Relaxed structures from a DFT study of Al(N(CH3)2)Cl2 adsorbed on Al-terminated RuAl(100)

They can include metastable forms and reference structures, such as a clean host or a free molecule. Learned potentials proposed many of the starting structures, and made any amorphous part.

A slab (Al49C2Cl2H6NRu36), relaxed in rev-vdW-DF2 with the first 48 atoms held:
96
Lattice="10.7907 0 0 -4.1503 9.9606 0 0 0 25" pbc="T T F"
Al 0 0 6
Al 4.15 0.83 6
Al 8.3 1.66 6
Al 1.66 2.49 6
Al 5.81 3.32 6
Al -0.83 4.15 6
Al 3.32 4.98 6
Al 7.471 5.81 6
Al 0.83 6.64 6
Al 4.98 7.471 6
Al -1.66 8.3 6
Al 2.49 9.131 6
Ru 2.075 0.415 7.496
Ru 6.225 1.245 7.496
Ru -0.415 2.075 7.496
Ru 3.735 2.905 7.496
Ru 7.886 3.735 7.496
Ru 1.245 4.565 7.496
Ru 5.395 5.395 7.496
Ru -1.245 6.225 7.496
Ru 2.905 7.056 7.496
Ru 7.055 7.886 7.496
Ru 0.415 8.716 7.496
Ru 4.565 9.546 7.496
Al 0 0 8.993
Al 4.15 0.83 8.993
Al 8.3 1.66 8.993
Al 1.66 2.49 8.993
Al 5.81 3.32 8.993
Al -0.83 4.15 8.993
Al 3.32 4.98 8.993
Al 7.471 5.81 8.993
Al 0.83 6.64 8.993
Al 4.98 7.471 8.993
Al -1.66 8.3 8.993
Al 2.49 9.131 8.993
Ru 2.075 0.415 10.489
Ru 6.225 1.245 10.489
Ru -0.415 2.075 10.489
Ru 3.735 2.905 10.489
Ru 7.886 3.735 10.489
Ru 1.245 4.565 10.489
Ru 5.395 5.395 10.489
Ru -1.245 6.225 10.489
Ru 2.905 7.056 10.489
Ru 7.055 7.886 10.489
Ru 0.415 8.716 10.489
Ru 4.565 9.546 10.489
Al 4.988 7.472 11.949
Al 4.149 0.814 11.964
Al 8.304 1.664 11.953
Al 1.656 2.507 11.965
Al 5.812 3.32 11.951
Al -0.83 4.184 12.005
Al 3.296 4.976 11.959
Al 7.508 5.817 11.987
Al 0.801 6.636 12.022
Al -1.645 8.271 12.005
Al 2.474 9.125 11.961
Al -4.143 9.959 11.952
Ru 2.071 0.428 13.507
Ru 6.224 1.25 13.489
Ru -0.417 2.067 13.508
Ru 3.74 2.901 13.51
Ru 7.894 3.741 13.505
Ru 5.384 5.389 13.479
Ru 2.93 7.06 13.504
Ru 7.069 7.882 13.503
Ru 4.571 9.546 13.492
Ru 1.218 4.583 13.561
Ru 0.401 8.692 13.565
Ru -1.217 6.233 14.022
Al 4.159 0.827 14.774
Al 8.285 1.652 14.766
Al 1.663 2.5 14.773
Al 5.823 3.316 14.772
Al 3.328 4.966 14.753
Al 7.344 5.783 14.805
Al 4.996 7.478 14.768
Al 2.503 9.152 14.751
Al 6.628 9.956 14.768
Al -0.844 3.986 14.914
Al -1.732 8.452 14.913
Al 1.059 6.688 14.993
Al -1.027 6.27 16.529
N 0.841 6.644 17.003
H 1.423 4.607 17.227
H 0.589 8.748 17.221
Cl -1.385 4.294 17.529
Cl -2.125 7.944 17.537
H 2.69 5.804 17.629
H 2.22 8.137 17.628
C 1.605 5.585 17.69
C 1.134 7.92 17.687
H 1.326 5.525 18.756
H 0.851 7.869 18.752

A slab (Al49C2Cl2H6NRu36), relaxed in rev-vdW-DF2 with the first 48 atoms held:
96
Lattice="10.7907 0 0 -4.1503 9.9606 0 0 0 25" pbc="T T F"
Al 0 0 6
Al 4.15 0.83 6
Al 8.3 1.66 6
Al 1.66 2.49 6
Al 5.81 3.32 6
Al -0.83 4.15 6
Al 3.32 4.98 6
Al 7.471 5.81 6
Al 0.83 6.64 6
Al 4.98 7.471 6
Al -1.66 8.3 6
Al 2.49 9.131 6
Ru 2.075 0.415 7.496
Ru 6.225 1.245 7.496
Ru -0.415 2.075 7.496
Ru 3.735 2.905 7.496
Ru 7.886 3.735 7.496
Ru 1.245 4.565 7.496
Ru 5.395 5.395 7.496
Ru -1.245 6.225 7.496
Ru 2.905 7.056 7.496
Ru 7.055 7.886 7.496
Ru 0.415 8.716 7.496
Ru 4.565 9.546 7.496
Al 0 0 8.993
Al 4.15 0.83 8.993
Al 8.3 1.66 8.993
Al 1.66 2.49 8.993
Al 5.81 3.32 8.993
Al -0.83 4.15 8.993
Al 3.32 4.98 8.993
Al 7.471 5.81 8.993
Al 0.83 6.64 8.993
Al 4.98 7.471 8.993
Al -1.66 8.3 8.993
Al 2.49 9.131 8.993
Ru 2.075 0.415 10.489
Ru 6.225 1.245 10.489
Ru -0.415 2.075 10.489
Ru 3.735 2.905 10.489
Ru 7.886 3.735 10.489
Ru 1.245 4.565 10.489
Ru 5.395 5.395 10.489
Ru -1.245 6.225 10.489
Ru 2.905 7.056 10.489
Ru 7.055 7.886 10.489
Ru 0.415 8.716 10.489
Ru 4.565 9.546 10.489
Al 4.151 0.812 11.965
Al 8.301 1.661 11.951
Al 1.658 2.506 11.959
Al 5.81 3.32 11.95
Al -0.832 4.185 11.995
Al 3.302 4.981 11.957
Al 7.508 5.82 11.989
Al 0.8 6.641 12.022
Al 4.987 7.474 11.955
Al -1.645 8.272 12.011
Al 2.474 9.123 11.965
Al -4.145 9.952 11.952
Ru 2.071 0.43 13.503
Ru 6.227 1.251 13.49
Ru -0.417 2.062 13.493
Ru 3.739 2.903 13.508
Ru 7.889 3.742 13.499
Ru 1.227 4.586 13.54
Ru 5.387 5.39 13.482
Ru 2.924 7.059 13.515
Ru 7.073 7.88 13.514
Ru 4.568 9.549 13.502
Ru 0.4 8.689 13.573
Ru -1.226 6.246 14.037
Al 4.16 0.829 14.769
Al 8.288 1.662 14.773
Al 1.662 2.5 14.766
Al 5.819 3.314 14.774
Al -0.829 4.003 14.843
Al 3.33 4.966 14.758
Al 7.339 5.776 14.822
Al 4.995 7.478 14.771
Al 2.496 9.151 14.758
Al 6.629 9.956 14.763
Al -1.726 8.477 14.943
Al 1.046 6.67 15.009
Al -1.081 6.315 16.56
N 0.812 6.577 17.013
H 1.143 4.48 17.21
H 0.793 8.69 17.267
Cl -1.973 8.257 17.398
H 2.553 5.503 17.608
C 1.449 5.424 17.68
C 1.227 7.797 17.734
H 2.33 7.888 17.712
Cl -1.825 4.7 17.837
H 1.173 5.387 18.747
H 0.904 7.764 18.788

A slab (Al49C2Cl2H6NRu36), relaxed in rev-vdW-DF2 with the first 48 atoms held:
96
Lattice="10.7907 0 0 -4.1503 9.9606 0 0 0 25" pbc="T T F"
Al 0 0 6
Al 4.15 0.83 6
Al 8.3 1.66 6
Al 1.66 2.49 6
Al 5.81 3.32 6
Al -0.83 4.15 6
Al 3.32 4.98 6
Al 7.471 5.81 6
Al 0.83 6.64 6
Al 4.98 7.471 6
Al -1.66 8.3 6
Al 2.49 9.131 6
Ru 2.075 0.415 7.496
Ru 6.225 1.245 7.496
Ru -0.415 2.075 7.496
Ru 3.735 2.905 7.496
Ru 7.886 3.735 7.496
Ru 1.245 4.565 7.496
Ru 5.395 5.395 7.496
Ru -1.245 6.225 7.496
Ru 2.905 7.056 7.496
Ru 7.055 7.886 7.496
Ru 0.415 8.716 7.496
Ru 4.565 9.546 7.496
Al 0 0 8.993
Al 4.15 0.83 8.993
Al 8.3 1.66 8.993
Al 1.66 2.49 8.993
Al 5.81 3.32 8.993
Al -0.83 4.15 8.993
Al 3.32 4.98 8.993
Al 7.471 5.81 8.993
Al 0.83 6.64 8.993
Al 4.98 7.471 8.993
Al -1.66 8.3 8.993
Al 2.49 9.131 8.993
Ru 2.075 0.415 10.489
Ru 6.225 1.245 10.489
Ru -0.415 2.075 10.489
Ru 3.735 2.905 10.489
Ru 7.886 3.735 10.489
Ru 1.245 4.565 10.489
Ru 5.395 5.395 10.489
Ru -1.245 6.225 10.489
Ru 2.905 7.056 10.489
Ru 7.055 7.886 10.489
Ru 0.415 8.716 10.489
Ru 4.565 9.546 10.489
Al 4.982 7.463 11.949
Al -0.005 0.024 11.959
Al 4.165 0.838 11.964
Al 8.294 1.689 12.022
Al 1.643 2.488 11.965
Al 5.843 3.317 12.005
Al -0.861 4.137 12.005
Al 3.324 4.974 11.952
Al 7.479 5.773 11.986
Al 0.828 6.636 11.953
Al -1.659 8.299 11.951
Al 2.489 9.148 11.96
Ru 2.081 0.412 13.51
Ru 3.722 2.904 13.507
Ru 1.252 4.571 13.508
Ru 5.404 5.384 13.503
Ru -1.247 6.215 13.505
Ru 2.907 7.05 13.492
Ru 7.057 7.898 13.479
Ru 0.41 8.714 13.489
Ru 4.57 9.521 13.504
Ru 6.242 1.267 13.564
Ru -0.442 2.093 13.561
Ru 7.89 3.707 14.022
Al 4.157 0.823 14.774
Al 1.652 2.484 14.773
Al 3.319 4.994 14.768
Al 7.447 5.938 14.805
Al 0.831 6.657 14.766
Al 4.979 7.453 14.768
Al -1.651 8.29 14.772
Al 2.475 9.111 14.751
Al -4.134 9.959 14.752
Al 5.644 3.328 14.911
Al -0.683 4.225 14.915
Al 8.344 1.431 14.991
Al 7.931 3.515 16.529
N 8.299 1.645 17
H 6.257 1.078 17.217
H -0.387 1.88 17.224
Cl 5.97 3.893 17.542
Cl -1.163 4.596 17.523
H 9.779 0.252 17.621
H 3.291 9.761 17.618
C 7.231 0.887 17.682
C 9.569 1.339 17.686
H 7.171 1.163 18.749
H 9.519 1.616 18.753
